Relaxed point defects in SiZn2S4 (I-4)

Each is one defect in a periodic cell, named by the atoms that it adds and removes. Nearby atoms may have rearranged, and its site needn't be the most stable one. Unless it was free, the lattice is the bulk crystal's, which may come from another functional.

One Zn vacancy (S36Si9Zn17, net moment 2 μB), relaxed in r2SCAN:
62
Lattice="0 0 -10.5544 7.7332 -7.7332 -5.2772 -15.4663 0 10.5544" pbc="T T T"
Zn 2.585 -2.593 -10.541
S 3.903 -6.309 -9.274
S -1.25 -1.123 -9.264
S -1.255 -6.288 -9.24
S 1.255 -4.022 -9.24
Zn 0.007 -2.557 -7.918
S -3.704 -6.471 -6.572
S 1.435 -6.477 -6.599
S -1.435 -3.834 -6.599
S 3.704 -3.84 -6.572
S -3.664 -1.269 -6.595
Si -2.578 -7.725 -5.263
Zn 0 -5.155 -5.277
Zn -5.187 -5.145 -5.315
Si -2.57 -2.578 -5.292
Si 2.578 -2.586 -5.263
Zn -5.171 -0.008 -5.29
S -1.322 -6.59 -3.956
S 3.843 -6.597 -3.996
S -6.743 -6.319 -4.033
S -8.723 -3.991 -4.033
S -3.843 -3.713 -3.996
S 1.322 -3.721 -3.956
S -6.483 -1.455 -3.986
S -1.315 -1.451 -3.982
Zn -2.631 -0.062 -2.67
Zn 2.598 -5.163 -2.637
Zn -2.598 -5.148 -2.637
Zn -7.74 -0.021 -2.64
S -4.033 -6.405 -1.291
S 1.133 -6.41 -1.315
S -11.434 -3.906 -1.291
S -1.133 -3.9 -1.315
S -9.175 -1.266 -1.281
S -4.069 -1.309 -1.318
S 1.154 -1.252 -1.28
S -8.897 -6.145 -1.244
S -6.569 -4.166 -1.244
Zn -7.723 -7.702 0.038
Zn -2.585 -7.717 0.013
Si -5.193 -5.181 0.038
Si 0 -5.155 0
Si -10.273 -5.13 0.038
Zn -7.744 -2.609 0.038
Zn -2.562 -2.57 -0.013
Si -5.164 0 -0.014
S -3.903 -4.002 1.28
S -11.619 -1.087 1.318
S -6.418 -1.126 1.295
S -6.368 -6.342 1.393
S -9.098 -3.968 1.393
Zn -5.102 -2.516 2.607
Zn -10.373 -2.524 2.67
S -8.92 -6.521 3.884
S -6.546 -3.79 3.884
S -14.024 -1.312 3.996
S -8.887 -1.326 3.997
Si -7.759 -7.695 5.239
Zn -10.28 -5.166 5.239
Si -7.708 -2.615 5.239
S -11.58 -1.491 6.595
Zn -12.827 -0.054 7.947
